Relaxed surfaces of LaB6 (Pm-3m)

Miller indices refer to the conventional cell with roughly a = 4.2 Å. A slab's termination, or an adsorbate's site, needn't be the most stable one. Unless it was free, the lattice is the bulk crystal's, which may come from another functional.

A (100) slab with B6 beyond the crystal's formula (18 B and 2 La atoms), relaxed in r2SCAN+rVV10:
20
Lattice="4.1469 0 0 0 4.1469 0 0 0 26.423" pbc="T T F"
B 2.073 2.073 8.073
B 2.073 0.807 9.109
B 0.807 2.073 9.109
B 3.34 2.073 9.109
B 2.073 3.34 9.109
B 2.073 2.073 10.292
La 0 0 11.21
B 2.073 2.073 11.974
B 2.073 0.827 13.212
B 0.827 2.073 13.212
B 3.32 2.073 13.212
B 2.073 3.32 13.212
B 2.073 2.073 14.449
La 0 0 15.213
B 2.073 2.073 16.131
B 2.073 0.807 17.314
B 0.807 2.073 17.314
B 3.34 2.073 17.314
B 2.073 3.34 17.314
B 2.073 2.073 18.35

A (100) slab (36 B and 6 La atoms), relaxed in r2SCAN+rVV10:
42
Lattice="4.1469 0 0 0 8.2939 0 0 0 28.0808" pbc="T T F"
La 0 0 8.056
B 2.073 1.909 8.621
B 2.073 6.385 8.621
B 2.073 3.298 9.746
B 2.073 4.996 9.746
B 0.84 2.06 9.871
B 3.307 2.06 9.871
B 0.84 6.234 9.871
B 3.307 6.234 9.871
B 2.073 0.825 10.021
B 2.073 7.469 10.021
B 2.073 2.13 11.126
B 2.073 6.164 11.126
La 0 4.147 11.85
La 0 0 12.003
B 2.073 2.116 12.797
B 2.073 6.178 12.797
B 2.073 0.839 14.04
B 0.832 2.089 14.04
B 3.315 2.089 14.04
B 2.073 3.324 14.04
B 2.073 4.97 14.04
B 0.832 6.205 14.04
B 3.315 6.205 14.04
B 2.073 7.455 14.04
B 2.073 2.116 15.283
B 2.073 6.178 15.283
La 0 0 16.078
La 0 4.147 16.231
B 2.073 2.13 16.955
B 2.073 6.164 16.955
B 2.073 0.825 18.06
B 2.073 7.469 18.06
B 0.84 2.06 18.21
B 3.307 2.06 18.21
B 0.84 6.234 18.21
B 3.307 6.234 18.21
B 2.073 3.298 18.335
B 2.073 4.996 18.335
B 2.073 1.909 19.459
B 2.073 6.385 19.459
La 0 0 20.025

A (100) slab with B10 beyond the crystal's formula (34 B and 4 La atoms), relaxed in r2SCAN+rVV10:
38
Lattice="4.1469 0 0 0 8.2939 0 0 0 26.423" pbc="T T F"
B 2.073 6.22 8.011
B 2.073 4.882 8.953
B 0.798 6.22 8.998
B 3.349 6.22 8.998
B 2.073 7.559 8.953
B 2.073 0.952 9.107
B 2.073 3.195 9.107
B 0.8 2.073 9.306
B 3.347 2.073 9.306
B 2.073 6.22 10.152
B 2.073 2.073 10.458
La 0 0.069 11.013
La 0 4.078 11.013
B 2.073 6.22 11.86
B 2.073 2.073 12.099
B 2.073 4.977 13.128
B 0.83 6.22 13.097
B 3.317 6.22 13.097
B 2.073 7.464 13.128
B 2.073 0.83 13.295
B 0.83 2.073 13.326
B 3.317 2.073 13.326
B 2.073 3.317 13.295
B 2.073 6.22 14.324
B 2.073 2.073 14.563
La 0 4.216 15.41
La 0 8.225 15.41
B 2.073 6.22 15.965
B 2.073 2.073 16.271
B 0.8 6.22 17.117
B 3.347 6.22 17.117
B 2.073 5.099 17.316
B 2.073 7.342 17.316
B 0.798 2.073 17.425
B 3.349 2.073 17.425
B 2.073 0.735 17.47
B 2.073 3.412 17.47
B 2.073 2.073 18.412

A (100) slab with La beyond the crystal's formula (18 B and 4 La atoms), relaxed in r2SCAN+rVV10:
22
Lattice="4.1469 0 0 0 4.1469 0 0 0 28.0808" pbc="T T F"
La 0 0 8.103
B 2.073 2.073 8.563
B 2.073 0.831 9.874
B 0.831 2.073 9.874
B 3.316 2.073 9.874
B 2.073 3.316 9.874
B 2.073 2.073 11.135
La 0 0 11.904
B 2.073 2.073 12.796
B 2.073 0.831 14.04
B 0.831 2.073 14.04
B 3.316 2.073 14.04
B 2.073 3.316 14.04
B 2.073 2.073 15.285
La 0 0 16.177
B 2.073 2.073 16.945
B 2.073 0.831 18.207
B 0.831 2.073 18.207
B 3.316 2.073 18.207
B 2.073 3.316 18.207
B 2.073 2.073 19.518
La 0 0 19.978

A (100) slab with B24 beyond the crystal's formula (36 B and 2 La atoms), relaxed in r2SCAN+rVV10:
38
Lattice="5.8647 0 0 0 5.8647 0 0 0 26.423" pbc="T T F"
B 2.932 0 8.153
B 0 2.932 8.153
B 2.041 0.916 9.147
B 3.824 0.916 9.147
B 0.916 2.041 9.147
B 4.949 2.041 9.147
B 0.916 3.824 9.147
B 4.949 3.824 9.147
B 2.041 4.949 9.147
B 3.824 4.949 9.147
B 2.932 0 10.306
B 0 2.932 10.306
La 0 0 11.207
B 2.932 0 11.983
B 0 2.932 11.983
B 2.052 0.881 13.212
B 3.813 0.881 13.212
B 0.881 2.052 13.212
B 4.984 2.052 13.212
B 0.881 3.813 13.212
B 4.984 3.813 13.212
B 2.052 4.984 13.212
B 3.813 4.984 13.212
B 2.932 0 14.44
B 0 2.932 14.44
La 2.932 2.932 15.216
B 2.932 0 16.117
B 0 2.932 16.117
B 2.016 0.892 17.276
B 3.848 0.892 17.276
B 0.892 2.016 17.276
B 4.973 2.016 17.276
B 0.892 3.848 17.276
B 4.973 3.848 17.276
B 2.016 4.973 17.276
B 3.848 4.973 17.276
B 2.932 0 18.27
B 0 2.932 18.27
